Relaxed structures from a DFT study of the coherent interface of C54 TiSi2(001) with Al-terminated α-Al2O3(0001)

They can include metastable forms and reference structures, such as a clean host or a free molecule. Learned potentials proposed many of the starting structures, and made any amorphous part.

A slab (Al32O48Si36Ti18), relaxed in r2SCAN with the first 134 atoms held:
134
Lattice="9.5153 0 0 4.7153 8.2648 0 0 0 29.5998" pbc="T T F"
Ti 2.437 0.995 5.359
Si 9.464 7.551 5.373
Si 9.499 2.134 5.281
Si 2.396 3.847 5.285
Si 11.937 6.351 5.347
Si 4.687 7.892 5.328
Ti 7.059 0.832 5.402
Si 4.76 2.56 5.4
Si 7.146 3.411 5.387
Ti 9.461 4.976 5.352
Ti 4.844 5.129 5.398
Si 7.119 6.686 5.37
Ti 4.784 0.917 7.409
Si 2.421 2.386 7.426
Si 9.48 3.593 7.436
Ti 7.126 5.053 7.406
Ti 9.526 0.914 7.53
Si 7.17 2.27 7.53
Si 4.736 3.714 7.545
Ti 11.886 5.062 7.546
Si 9.523 6.397 7.512
Si 4.766 6.511 7.496
Si 11.814 7.734 7.523
Si 7.102 7.852 7.514
Si 3.556 1.644 9.54
Ti 10.718 2.987 9.583
Si 8.337 4.337 9.565
Si 5.949 5.748 9.612
Ti 8.304 7.115 9.636
Si 1.218 0.268 9.686
Si 5.941 0.259 9.702
Si 8.288 1.515 9.66
Ti 5.954 2.974 9.675
Si 3.576 4.444 9.685
Si 10.651 5.729 9.71
Ti 13.055 7.116 9.653
Si 3.738 0.459 11.667
Si 1.458 1.626 11.699
Ti 8.419 2.896 11.709
Ti 3.607 3.054 11.748
Si 10.589 4.306 11.698
Si 5.885 4.462 11.721
Si 8.009 0.216 11.806
Si 8.383 5.563 11.772
Si 3.798 5.815 11.79
Ti 6.06 7.173 11.828
Ti 10.577 7.075 11.922
Si 5.919 1.691 12.077
Si 9.566 0.848 13.343
Si 11.883 5.076 13.398
Si 8.204 7.238 13.439
Si 7.316 4.022 13.514
Ti 7.228 1.54 14.408
Ti 9.5 5.469 14.529
Al 9.408 8.203 15.587
Al 2.436 4.128 15.677
Al 4.804 8.253 15.669
Al 7.075 4.179 15.837
O 5.663 1.386 15.956
O 7.865 0.08 16.096
O 10.203 4.184 16.108
O 10.261 6.739 16.124
O 7.893 2.627 16.178
O 3.169 2.663 16.198
O 5.548 6.796 16.222
O 3.128 0.051 16.273
O 0.872 1.404 16.281
O 5.437 4.174 16.275
O 3.223 5.545 16.279
O 8.069 5.553 16.255
Al 4.745 2.73 17.04
Al 11.881 6.892 17.036
Al 9.533 2.74 17.07
Al 7.108 6.913 17.106
Al 2.386 1.384 17.351
Al 7.169 1.355 17.443
Al 4.731 5.509 17.366
Al 9.495 5.515 17.514
O 4.053 1.474 18.319
O 6.241 2.718 18.314
O 10.978 2.78 18.343
O 8.763 4.013 18.331
O 13.329 6.916 18.341
O 11.109 8.16 18.276
O 8.775 1.476 18.364
O 4.022 4.024 18.382
O 6.4 5.602 18.353
O 11.126 5.616 18.361
O 8.599 6.881 18.387
O 6.392 8.166 18.388
Al 4.77 0.012 19.21
Al 2.384 4.131 19.21
Al 7.115 4.122 19.221
Al 4.744 8.263 19.21
Al 4.74 2.755 19.641
Al 9.521 2.746 19.664
Al 7.114 6.885 19.672
Al 11.883 6.879 19.651
O 0.741 1.285 20.543
O 5.502 1.287 20.52
O 3.118 2.84 20.545
O 7.88 2.849 20.534
O 5.656 4.112 20.533
O 10.403 4.124 20.541
O 3.1 5.418 20.537
O 7.861 5.413 20.542
O 5.478 6.976 20.547
O 10.25 6.989 20.534
O 8.012 8.258 20.549
O 12.758 8.257 20.535
Al 2.386 1.376 21.547
Al 7.142 1.377 21.536
Al 4.742 5.508 21.54
Al 9.502 5.509 21.543
Al 4.769 0 21.809
Al 2.367 4.13 21.812
Al 7.131 4.131 21.815
Al 4.726 8.263 21.813
O 1.585 0.099 22.687
O 6.342 0.105 22.68
O 3.893 1.314 22.684
O 8.646 1.314 22.679
O 1.679 2.713 22.689
O 6.437 2.711 22.679
O 3.944 4.233 22.678
O 8.703 4.231 22.688
O 6.248 5.444 22.68
O 11.005 5.447 22.68
O 4.034 6.845 22.683
O 8.795 6.844 22.681
Al 4.755 2.758 22.819
Al 9.512 2.755 22.831
Al 7.112 6.889 22.826
Al 11.867 6.893 22.813

A slab (Al32O48Si38Ti19), relaxed in r2SCAN with the first 137 atoms held:
137
Lattice="9.5153 0 0 4.7153 8.2648 0 0 0 29.5998" pbc="T T F"
Si 5.81 0.605 5.008
Ti 3.482 2.331 5.007
Si 3.459 5.178 4.931
Si 1.016 0.977 4.986
Si 10.538 3.458 4.953
Si 8.177 4.738 5.043
Ti 10.522 6.289 5.026
Si 12.986 7.674 4.982
Si 8.18 8.018 5.015
Ti 8.099 2.166 5.067
Si 5.792 3.897 5.052
Ti 5.9 6.467 5.053
Si 3.429 0.924 7.148
Ti 5.837 2.242 7.051
Si 3.449 3.703 7.104
Si 10.534 4.915 7.125
Ti 8.176 6.384 7.052
Si 8.177 0.783 7.173
Ti 10.56 2.248 7.216
Si 8.233 3.59 7.201
Si 5.793 5.041 7.191
Ti 12.929 6.378 7.191
Si 10.571 7.723 7.156
Si 5.794 7.844 7.154
Si 4.597 2.941 9.198
Si 9.366 5.64 9.248
Si 6.985 7.106 9.238
Ti 4.633 0.177 9.267
Si 2.292 1.565 9.323
Si 7.033 1.551 9.275
Ti 7 4.299 9.305
Ti 11.762 4.32 9.283
Si 4.664 5.748 9.316
Si 11.692 7.062 9.314
Ti 9.411 0.181 9.354
Si 9.371 2.904 9.418
Si 4.647 1.692 11.342
Si 6.83 5.825 11.279
Si 9.493 6.976 11.309
Si 2.467 2.909 11.374
Si 11.781 5.728 11.408
Ti 2.359 0.177 11.529
Ti 6.949 0.17 11.518
Si 9.325 1.461 11.512
Si 6.946 2.806 11.458
Ti 4.676 4.328 11.456
Si 4.619 7.001 11.549
Ti 9.258 4.356 11.57
Si 4.625 0.286 13.192
Si 10.644 2.616 13.242
Si 8.07 6.416 13.222
Si 6.689 4.323 13.266
Si 2.906 4.469 13.321
Si 13.09 7.776 13.545
Ti 8.252 2.218 13.705
Ti 10.689 6.456 13.761
Ti 4.798 5.648 14.633
Al 4.852 0.135 15.643
Al 0.088 0.107 15.657
Al 2.472 4.103 15.723
Al 7.238 4.183 15.68
O 10.498 6.866 15.875
O 8.113 2.683 15.953
O 5.606 6.836 16.115
O 0.991 1.441 16.243
O 5.759 1.493 16.222
O 10.344 4.233 16.228
O 5.54 4.292 16.192
O 3.402 5.559 16.231
O 8.088 5.573 16.25
O 3.242 0.067 16.257
O 8.003 0.09 16.322
O 3.287 2.697 16.259
Al 4.859 2.787 17.084
Al 9.633 2.777 17.051
Al 7.231 6.927 17.069
Al 11.963 6.927 17.056
Al 2.495 1.399 17.357
Al 7.221 1.382 17.377
Al 9.564 5.489 17.379
Al 4.827 5.536 17.553
O 8.849 1.532 18.343
O 6.346 2.813 18.301
O 8.844 4.039 18.321
O 11.224 5.652 18.29
O 8.703 6.894 18.34
O 6.457 8.172 18.341
O 11.19 8.17 18.325
O 4.126 1.517 18.38
O 11.072 2.779 18.363
O 4.112 4.063 18.39
O 6.468 5.648 18.364
O 13.432 6.908 18.382
Al 4.85 0.025 19.201
Al 0.101 0.051 19.201
Al 2.44 4.157 19.21
Al 7.224 4.157 19.218
Al 9.595 2.778 19.642
Al 4.827 2.77 19.669
Al 7.194 6.918 19.658
Al 11.948 6.922 19.655
O 3.375 0.017 20.536
O 8.127 0.027 20.53
O 0.82 1.312 20.528
O 5.592 1.315 20.534
O 7.964 2.883 20.539
O 5.732 4.146 20.538
O 10.482 4.161 20.524
O 3.169 5.448 20.527
O 7.939 5.446 20.53
O 5.563 7.009 20.545
O 10.322 7.009 20.538
O 3.199 2.879 20.552
Al 2.463 1.408 21.539
Al 7.224 1.408 21.539
Al 4.821 5.54 21.54
Al 9.579 5.541 21.537
Al 0.089 0.028 21.805
Al 4.851 0.03 21.807
Al 2.446 4.162 21.81
Al 7.206 4.162 21.813
O 1.663 0.134 22.68
O 6.422 0.131 22.682
O 3.97 1.344 22.676
O 8.726 1.343 22.677
O 1.752 2.744 22.679
O 6.515 2.744 22.684
O 4.022 4.266 22.681
O 8.78 4.265 22.681
O 6.327 5.477 22.679
O 11.082 5.475 22.678
O 4.111 6.875 22.676
O 8.872 6.876 22.677
Al 4.832 2.789 22.821
Al 9.586 2.788 22.823
Al 7.189 6.923 22.815
Al 11.944 6.919 22.821

A slab (Al32O48Si40Ti20), relaxed in r2SCAN with the first 140 atoms held:
140
Lattice="9.5153 0 0 4.7153 8.2648 0 0 0 29.5998" pbc="T T F"
Si 5.646 1.13 4.81
Ti 3.264 2.447 4.879
Si 5.773 3.627 4.818
Si 3.26 5.261 4.817
Si 12.895 7.744 4.815
Si 0.955 0.756 4.887
Ti 8.163 2.3 4.897
Si 10.471 3.985 4.879
Si 8.07 4.918 4.897
Ti 5.764 6.422 4.901
Ti 10.388 6.587 4.874
Si 8.079 8.084 4.876
Ti 10.472 2.376 6.942
Si 8.074 0.915 6.995
Si 3.31 1.007 7.008
Ti 5.709 2.376 7.038
Si 8.109 3.741 7.03
Si 3.373 3.82 6.986
Si 5.663 5.059 7.031
Si 10.414 5.149 7.017
Ti 8.072 6.509 6.984
Si 5.72 7.873 7.035
Si 10.485 7.948 6.992
Ti 12.837 6.495 7.056
Ti 4.536 0.303 9.145
Si 2.183 1.71 9.124
Si 6.976 1.696 9.1
Ti 11.654 4.454 9.133
Si 11.579 7.149 9.131
Ti 9.283 0.289 9.168
Si 4.456 3.069 9.159
Si 9.269 3.065 9.154
Ti 6.902 4.43 9.186
Si 4.574 5.826 9.191
Si 9.275 5.816 9.186
Si 6.846 7.204 9.167
Ti 6.899 0.288 11.217
Si 4.747 1.68 11.194
Si 1.968 3.065 11.187
Si 9.246 1.75 11.258
Si 6.891 2.938 11.283
Si 11.625 5.808 11.286
Si 6.904 5.937 11.3
Si 4.455 7.195 11.331
Si 9.315 7.17 11.31
Ti 2.174 0.355 11.36
Ti 4.599 4.445 11.367
Ti 9.236 4.43 11.423
Si 3.551 2.627 12.938
Si 6.871 4.395 13.132
Si 0.531 0.757 13.251
Si 3.279 5.301 13.33
Si 8.031 7.234 13.28
Si 5.856 0.926 13.428
Si 10.542 3.527 13.425
Si 12.657 7.813 13.421
Ti 10.49 6.437 13.599
Ti 5.597 6.521 13.638
Ti 8.082 2.268 13.692
Ti 2.401 1.288 14.674
Al 4.902 0.003 15.64
Al 2.402 4.151 15.632
Al 7.124 4.186 15.611
Al 9.515 0.013 15.685
O 8.068 2.675 15.83
O 10.382 6.742 16.022
O 5.595 6.78 15.993
O 3.19 0.097 16.18
O 0.969 1.387 16.246
O 3.165 2.626 16.179
O 8.023 5.542 16.214
O 7.918 0.037 16.313
O 5.67 1.382 16.333
O 5.517 4.143 16.256
O 10.302 4.169 16.267
O 3.279 5.502 16.272
Al 9.524 2.761 17.031
Al 7.149 6.872 17.028
Al 4.795 2.737 17.087
Al 11.915 6.836 17.08
Al 9.515 5.479 17.33
Al 7.125 1.295 17.445
Al 4.763 5.451 17.367
Al 2.409 1.387 17.545
O 8.791 1.483 18.3
O 8.762 3.996 18.296
O 6.389 5.619 18.324
O 11.137 5.606 18.35
O 8.614 6.888 18.297
O 6.381 8.136 18.312
O 4.034 1.465 18.394
O 6.274 2.722 18.361
O 10.995 2.738 18.384
O 4.03 3.986 18.358
O 13.385 6.849 18.35
O 11.134 8.106 18.367
Al 2.382 4.132 19.207
Al 7.14 4.124 19.184
Al 4.73 8.242 19.197
Al 9.497 8.231 19.22
Al 9.518 2.744 19.642
Al 7.117 6.858 19.635
Al 4.767 2.734 19.669
Al 11.874 6.859 19.656
O 0.745 1.263 20.51
O 5.51 1.263 20.542
O 7.895 2.832 20.533
O 5.66 4.111 20.528
O 10.408 4.111 20.533
O 3.105 5.397 20.531
O 7.869 5.399 20.505
O 5.492 6.966 20.53
O 10.242 6.961 20.546
O 8.009 8.228 20.527
O 12.773 8.241 20.519
O 3.132 2.831 20.554
Al 2.39 1.36 21.536
Al 7.15 1.36 21.535
Al 4.75 5.493 21.531
Al 9.506 5.493 21.534
Al 2.374 4.112 21.81
Al 7.132 4.114 21.793
Al 4.732 8.248 21.795
Al 9.493 8.245 21.815
O 1.588 0.087 22.671
O 6.354 0.082 22.683
O 3.894 1.293 22.679
O 8.654 1.296 22.666
O 1.677 2.694 22.676
O 6.44 2.698 22.671
O 3.951 4.219 22.681
O 8.701 4.221 22.672
O 6.255 5.431 22.663
O 11.011 5.427 22.68
O 4.041 6.83 22.667
O 8.796 6.827 22.677
Al 4.758 2.74 22.817
Al 9.51 2.745 22.807
Al 7.114 6.877 22.808
Al 11.876 6.869 22.827

A slab (Al32O48Si32Ti16), relaxed in r2SCAN with the first 128 atoms held:
128
Lattice="9.5153 0 0 4.7153 8.2648 0 0 0 29.5998" pbc="T T F"
Si 6.855 2.875 7.371
Ti 4.562 4.445 7.383
Si 4.562 1.616 7.313
Si 9.215 1.936 7.349
Si 2.003 3.295 7.318
Si 11.678 5.733 7.306
Si 4.451 7.105 7.347
Si 9.1 7.448 7.298
Ti 6.924 0.28 7.435
Ti 2.023 0.495 7.438
Ti 9.114 4.593 7.377
Si 6.818 6.161 7.365
Ti 6.834 4.519 9.421
Si 9.173 5.999 9.443
Ti 9.232 0.386 9.473
Si 2.132 1.846 9.546
Si 4.492 3.05 9.456
Si 9.26 3.137 9.465
Si 4.404 5.911 9.46
Si 11.526 7.195 9.545
Ti 4.476 0.387 9.572
Si 6.877 1.748 9.554
Ti 11.592 4.521 9.556
Si 6.789 7.288 9.551
Si 3.305 3.619 11.526
Si 8.017 3.652 11.488
Si 5.634 5.387 11.468
Si 10.338 5.431 11.502
Si 3.272 1.012 11.701
Si 8.056 0.996 11.667
Si 5.595 8.024 11.664
Si 10.392 8.01 11.732
Ti 5.657 2.528 11.785
Ti 10.413 2.584 11.781
Ti 7.995 6.506 11.797
Ti 12.758 6.46 11.776
Si 4.463 4.534 13.397
Si 6.824 4.515 13.443
Si 9.212 4.539 13.398
Si 11.584 4.555 13.443
Si 1.01 1.021 13.678
Si 12.674 8.015 13.715
Si 5.65 1.016 13.776
Si 8.041 8.066 13.773
Ti 8.039 2.335 13.885
Ti 5.644 6.721 13.909
Ti 3.301 2.349 13.956
Ti 10.344 6.743 14.109
Al 7.121 4.266 15.85
Al 9.475 0.149 15.857
Al 11.864 4.259 15.86
O 3.194 2.74 16.231
O 7.957 2.741 16.25
O 5.533 6.892 16.208
O 10.318 6.895 16.277
O 3.109 0.135 16.478
O 5.622 1.504 16.461
O 10.359 1.498 16.488
O 5.51 4.279 16.492
O 10.254 4.254 16.492
O 3.236 5.615 16.468
O 7.988 5.631 16.469
O 7.894 0.135 16.551
Al 4.779 0.06 16.983
Al 4.749 2.868 17.229
Al 7.059 6.963 17.222
Al 9.501 2.844 17.273
Al 11.901 6.939 17.273
Al 2.323 1.444 17.549
Al 7.14 1.502 17.535
Al 9.488 5.533 17.549
Al 4.72 5.566 17.55
O 4.014 1.49 18.499
O 3.98 4.07 18.545
O 8.674 7.05 18.459
O 10.968 8.257 18.464
O 8.728 1.593 18.575
O 6.218 2.835 18.578
O 10.98 2.815 18.572
O 8.741 4.107 18.556
O 6.355 5.735 18.552
O 11.106 5.709 18.574
O 13.312 6.954 18.583
O 6.324 8.224 18.56
Al 9.471 0.099 19.395
Al 7.102 4.231 19.394
Al 11.857 4.198 19.398
Al 4.734 0.08 19.574
Al 4.745 2.848 19.841
Al 9.474 2.835 19.854
Al 11.842 6.922 19.868
Al 7.02 6.982 19.854
O 7.978 0.071 20.727
O 10.21 1.363 20.745
O 3.108 2.909 20.745
O 5.617 4.218 20.739
O 10.371 4.202 20.747
O 7.826 5.529 20.714
O 12.582 5.478 20.744
O 3.25 0.056 20.759
O 5.45 1.369 20.767
O 7.849 2.94 20.764
O 5.424 7.066 20.762
O 10.211 7.072 20.775
Al 2.34 1.463 21.749
Al 4.701 5.59 21.747
Al 9.458 5.589 21.747
Al 7.106 1.462 21.751
Al 9.484 0.079 22.009
Al 7.084 4.213 22.004
Al 11.845 4.212 22.009
Al 4.73 0.081 22.101
O 1.544 0.184 22.888
O 6.311 0.185 22.923
O 3.841 1.399 22.915
O 8.605 1.392 22.881
O 1.635 2.796 22.881
O 6.39 2.797 22.884
O 3.898 4.32 22.892
O 8.655 4.323 22.881
O 6.206 5.523 22.881
O 10.965 5.529 22.884
O 3.994 6.929 22.888
O 8.746 6.919 22.913
Al 4.708 2.847 23.022
Al 9.465 2.842 22.991
Al 7.06 6.969 23.032
Al 11.832 6.968 23.048

A slab (Al32O48Si34Ti17), relaxed in r2SCAN with the first 131 atoms held:
131
Lattice="9.5153 0 0 4.7153 8.2648 0 0 0 29.5998" pbc="T T F"
Si 7.659 4.496 6.649
Ti 5.344 6.034 6.666
Si 0.553 0.356 6.639
Si 5.282 0.735 6.63
Si 5.384 3.238 6.618
Si 2.852 4.882 6.611
Si 12.464 7.405 6.638
Ti 7.771 1.904 6.669
Ti 2.884 2.086 6.663
Si 10.095 3.635 6.655
Ti 9.98 6.215 6.676
Si 7.677 7.753 6.651
Ti 10.065 1.994 8.668
Ti 7.685 6.121 8.682
Si 7.655 0.549 8.819
Si 2.914 0.632 8.789
Si 2.972 3.43 8.802
Si 7.734 3.363 8.797
Si 5.263 4.681 8.789
Si 10.005 4.759 8.818
Ti 12.421 6.122 8.844
Si 5.311 7.492 8.795
Si 10.102 7.575 8.804
Ti 5.321 1.99 8.852
Si 1.742 1.388 10.847
Si 8.874 2.651 10.902
Ti 6.495 4.036 10.931
Si 6.473 6.733 10.863
Ti 8.856 8.191 10.947
Si 6.583 1.348 11.009
Si 4.067 2.628 10.969
Ti 11.266 4.123 10.958
Si 4.157 5.458 10.98
Si 8.903 5.519 10.971
Si 11.178 6.788 10.985
Ti 13.621 8.193 10.978
Ti 6.408 8.187 12.882
Si 1.659 2.753 12.986
Ti 8.79 4.051 13.045
Si 4.169 1.242 13.148
Si 6.432 2.714 13.137
Ti 4.112 3.985 13.06
Si 6.465 5.474 13.058
Si 4.137 6.714 13.128
Ti 11.289 8.161 13.092
Si 8.996 1.337 13.196
Si 8.634 6.907 13.211
Si 11.472 5.447 13.286
Ti 2.358 1.435 14.889
Si 9.596 5.497 15.008
Si 7.233 1.32 15.071
Al 4.827 0.05 15.422
Al 7.108 4.23 15.423
Al 2.508 4.213 15.542
Al 4.86 8.136 15.469
O 7.921 2.605 16.168
O 10.27 6.74 16.207
O 3.243 0.134 16.348
O 7.952 0.134 16.305
O 5.787 1.383 16.337
O 5.578 4.171 16.314
O 10.293 4.269 16.308
O 8.13 5.536 16.305
O 0.943 1.375 16.363
O 3.185 2.706 16.358
O 3.284 5.551 16.373
O 5.607 6.832 16.375
Al 9.564 2.748 17.138
Al 4.84 2.791 17.17
Al 7.193 6.927 17.166
Al 11.943 6.877 17.164
Al 4.826 5.523 17.422
Al 2.459 1.403 17.648
Al 7.185 1.369 17.721
Al 9.539 5.506 17.691
O 8.808 4.004 18.44
O 4.114 1.502 18.486
O 8.842 1.5 18.473
O 6.299 2.757 18.498
O 11.026 2.787 18.47
O 4.103 4.039 18.471
O 6.472 5.632 18.463
O 11.18 5.632 18.492
O 8.652 6.904 18.479
O 13.382 6.916 18.462
O 11.167 8.139 18.455
O 6.466 8.189 18.51
Al 2.459 4.153 19.31
Al 7.171 4.162 19.327
Al 4.797 8.258 19.312
Al 4.823 0.015 19.351
Al 4.814 2.775 19.78
Al 9.577 2.764 19.782
Al 7.163 6.892 19.776
Al 11.942 6.89 19.779
O 3.355 0 20.668
O 8.103 0.01 20.653
O 0.802 1.298 20.654
O 5.564 1.298 20.66
O 3.178 2.861 20.655
O 7.944 2.863 20.665
O 5.713 4.139 20.664
O 10.46 4.142 20.656
O 3.162 5.426 20.652
O 7.925 5.43 20.652
O 5.534 6.992 20.658
O 10.302 6.997 20.668
Al 2.444 1.391 21.664
Al 7.203 1.393 21.67
Al 4.803 5.524 21.66
Al 9.561 5.524 21.668
Al 0.07 0.015 21.923
Al 4.831 0.013 21.943
Al 2.426 4.146 21.922
Al 7.189 4.145 21.932
O 1.643 0.115 22.801
O 6.404 0.116 22.813
O 3.95 1.331 22.804
O 8.708 1.327 22.802
O 1.737 2.728 22.799
O 6.496 2.729 22.808
O 4.001 4.248 22.798
O 8.76 4.249 22.808
O 6.309 5.462 22.798
O 11.067 5.459 22.801
O 4.095 6.861 22.797
O 8.853 6.859 22.811
Al 4.813 2.775 22.948
Al 9.57 2.772 22.939
Al 7.17 6.906 22.946
Al 11.929 6.904 22.946

A slab (Al32O48Si32Ti16), relaxed in r2SCAN with the first 128 atoms held:
128
Lattice="9.5153 0 0 4.7153 8.2648 0 0 0 29.5998" pbc="T T F"
Si 6.963 3.321 7.202
Ti 4.582 4.651 7.269
Ti 6.978 0.501 7.248
Si 9.508 1.641 7.194
Si 4.687 2.015 7.216
Si 7.115 5.777 7.201
Si 9.385 7.084 7.226
Si 4.564 7.455 7.199
Ti 2.376 0.334 7.253
Si 2.29 2.932 7.261
Ti 9.492 4.452 7.269
Si 11.782 6.168 7.258
Ti 4.678 0.418 9.332
Si 7.099 1.861 9.333
Si 4.617 3.196 9.348
Ti 11.792 4.553 9.324
Si 6.973 7.239 9.339
Ti 9.433 0.42 9.447
Si 2.319 1.771 9.402
Si 9.397 3.102 9.388
Si 9.451 5.907 9.355
Si 4.673 5.999 9.394
Si 11.748 7.33 9.4
Ti 7.03 4.549 9.454
Ti 5.859 2.501 11.438
Si 3.494 1.086 11.54
Si 8.211 1.168 11.543
Si 3.447 3.809 11.492
Si 10.616 5.279 11.508
Ti 8.215 6.603 11.451
Si 5.853 7.923 11.533
Si 10.579 8.022 11.543
Ti 10.613 2.473 11.582
Si 8.261 3.864 11.58
Si 5.819 5.238 11.591
Ti 12.974 6.647 11.582
Si 1.278 0.916 13.544
Si 3.654 5.049 13.519
Si 5.848 1.16 13.56
Si 5.872 3.779 13.597
Si 10.511 4.058 13.572
Si 8.218 5.287 13.577
Si 8.241 7.957 13.58
Si 12.856 8.191 13.586
Ti 3.493 2.477 13.839
Ti 8.187 2.541 13.893
Ti 5.864 6.611 13.869
Ti 10.549 6.682 13.874
Al 9.588 0.144 15.825
Al 4.82 0.166 15.815
Al 7.18 4.298 15.82
Al 11.942 4.277 15.819
O 3.332 2.766 16.045
O 8.115 2.798 16.02
O 10.481 6.935 15.993
O 5.688 6.896 16.059
O 0.966 1.515 16.391
O 5.727 1.501 16.442
O 3.322 5.646 16.386
O 8.087 5.634 16.45
O 3.223 0.15 16.465
O 7.989 0.155 16.471
O 5.582 4.287 16.465
O 10.344 4.288 16.47
Al 4.824 2.842 17.201
Al 9.582 2.838 17.196
Al 7.183 6.973 17.21
Al 11.937 6.97 17.189
Al 2.417 1.419 17.552
Al 7.164 1.402 17.584
Al 9.518 5.528 17.594
Al 4.774 5.553 17.551
O 4.044 1.583 18.49
O 8.804 1.579 18.481
O 6.289 2.816 18.508
O 11.045 2.812 18.496
O 4.025 4.082 18.469
O 8.784 4.068 18.487
O 6.402 5.715 18.493
O 11.16 5.712 18.478
O 8.649 6.949 18.511
O 13.401 6.944 18.494
O 6.384 8.215 18.472
O 11.141 8.202 18.48
Al 9.551 0.072 19.345
Al 11.91 4.205 19.345
Al 4.791 0.078 19.353
Al 7.146 4.209 19.355
Al 4.774 2.822 19.794
Al 9.531 2.818 19.796
Al 7.131 6.954 19.798
Al 11.889 6.952 19.792
O 3.309 0.066 20.671
O 8.068 0.065 20.665
O 5.519 1.353 20.669
O 10.277 1.353 20.666
O 3.148 2.923 20.689
O 7.906 2.921 20.695
O 5.667 4.197 20.671
O 10.426 4.198 20.665
O 7.877 5.485 20.671
O 12.634 5.485 20.664
O 5.505 7.056 20.69
O 10.265 7.053 20.694
Al 2.404 1.451 21.678
Al 7.161 1.45 21.68
Al 4.761 5.583 21.678
Al 9.52 5.583 21.681
Al 9.546 0.071 21.947
Al 11.903 4.203 21.946
Al 4.788 0.07 21.952
Al 7.146 4.203 21.954
O 1.603 0.177 22.823
O 6.362 0.177 22.824
O 3.907 1.385 22.818
O 8.666 1.383 22.818
O 1.692 2.786 22.815
O 6.449 2.786 22.82
O 3.96 4.31 22.821
O 8.72 4.309 22.826
O 6.265 5.518 22.819
O 11.024 5.515 22.817
O 4.049 6.918 22.814
O 8.807 6.918 22.82
Al 4.767 2.832 22.96
Al 9.525 2.83 22.958
Al 7.125 6.964 22.961
Al 11.882 6.963 22.956

A slab (Al32O48Si34Ti17), relaxed in r2SCAN with the first 131 atoms held:
131
Lattice="9.5153 0 0 4.7153 8.2648 0 0 0 29.5998" pbc="T T F"
Si 9.391 5.548 6.524
Ti 7.022 7.278 6.523
Si 9.368 0.123 6.467
Si 2.338 1.853 6.47
Ti 9.39 2.962 6.526
Si 11.846 4.356 6.543
Si 7.041 4.699 6.539
Si 4.557 5.864 6.549
Si 4.655 0.572 6.625
Si 7.056 1.411 6.607
Ti 4.759 3.134 6.63
Ti 11.661 7.105 6.632
Si 2.323 0.373 8.629
Si 9.387 1.605 8.635
Ti 7.019 3.072 8.593
Ti 9.401 7.173 8.599
Ti 2.292 3.046 8.736
Si 9.444 4.376 8.651
Si 4.666 4.515 8.748
Si 6.977 5.865 8.664
Ti 4.623 7.198 8.726
Si 7.056 0.28 8.767
Si 4.638 1.707 8.784
Si 11.76 5.726 8.752
Ti 8.228 5.116 10.723
Ti 1.1 1.011 10.798
Si 8.256 2.407 10.755
Si 5.82 3.705 10.849
Si 10.608 6.548 10.822
Si 5.872 6.557 10.833
Si 8.172 7.88 10.772
Ti 5.864 0.999 10.938
Si 3.509 2.419 10.915
Si 10.58 3.721 10.859
Si 12.941 7.826 10.894
Ti 3.457 5.116 10.959
Si 8.355 6.52 12.778
Ti 8.218 1.04 12.912
Si 10.625 2.452 12.928
Si 8.196 3.719 12.859
Ti 5.922 5.15 12.916
Ti 3.438 0.973 12.99
Ti 10.562 5.163 12.951
Si 5.757 7.997 12.983
Si 5.821 2.435 13.145
Si 12.857 6.579 13.119
Si 3.451 3.788 13.225
Si 10.618 7.918 13.176
Ti 7.003 6.832 14.731
Si 4.524 5.415 14.996
Si 7.011 1.272 15.052
Al 9.338 0.138 15.322
Al 6.909 4.135 15.349
Al 11.687 3.935 15.5
Al 9.344 8.143 15.49
O 5.271 6.78 16.114
O 7.622 2.603 16.166
O 10.074 4.106 16.234
O 7.658 0.082 16.318
O 5.543 1.31 16.257
O 10.163 1.32 16.332
O 2.986 2.579 16.291
O 5.251 4.206 16.298
O 3.151 5.439 16.254
O 7.697 5.504 16.279
O 10.098 6.76 16.303
O 7.663 8.132 16.275
Al 4.553 2.671 17.119
Al 9.325 2.7 17.086
Al 11.679 6.816 17.119
Al 6.929 6.806 17.32
Al 2.167 1.308 17.383
Al 9.327 5.431 17.353
Al 6.927 1.289 17.703
Al 4.509 5.396 17.687
O 3.846 1.383 18.394
O 6.012 2.7 18.426
O 10.772 2.668 18.434
O 8.559 3.955 18.359
O 10.975 5.536 18.397
O 13.148 6.83 18.414
O 6.177 8.077 18.438
O 8.564 1.424 18.462
O 3.808 3.932 18.474
O 6.149 5.548 18.477
O 8.381 6.772 18.476
O 10.933 8.077 18.484
Al 11.652 4.043 19.27
Al 6.957 4.06 19.286
Al 9.263 8.175 19.282
Al 14.055 8.208 19.29
Al 4.535 2.666 19.745
Al 9.323 2.678 19.712
Al 11.651 6.796 19.743
Al 6.916 6.813 19.814
O 5.293 1.21 20.619
O 10.052 1.205 20.62
O 2.912 2.762 20.63
O 7.68 2.778 20.606
O 5.442 4.044 20.628
O 10.197 4.052 20.608
O 7.653 5.33 20.626
O 12.411 5.341 20.616
O 5.27 6.904 20.633
O 10.028 6.897 20.637
O 7.805 8.187 20.634
O 12.559 8.172 20.623
Al 2.176 1.303 21.633
Al 6.937 1.299 21.622
Al 4.534 5.43 21.635
Al 9.294 5.43 21.629
Al 6.917 4.055 21.892
Al 11.679 4.053 21.883
Al 9.278 8.186 21.899
Al 14.033 8.185 21.896
O 1.377 0.021 22.774
O 6.137 0.024 22.768
O 3.683 1.235 22.772
O 8.439 1.237 22.76
O 6.232 2.635 22.762
O 10.984 2.639 22.763
O 3.735 4.155 22.767
O 8.492 4.155 22.765
O 6.044 5.371 22.772
O 10.799 5.364 22.762
O 8.581 6.768 22.774
O 13.344 6.767 22.773
Al 4.549 2.68 22.896
Al 9.303 2.68 22.898
Al 11.66 6.811 22.897
Al 6.902 6.814 22.956
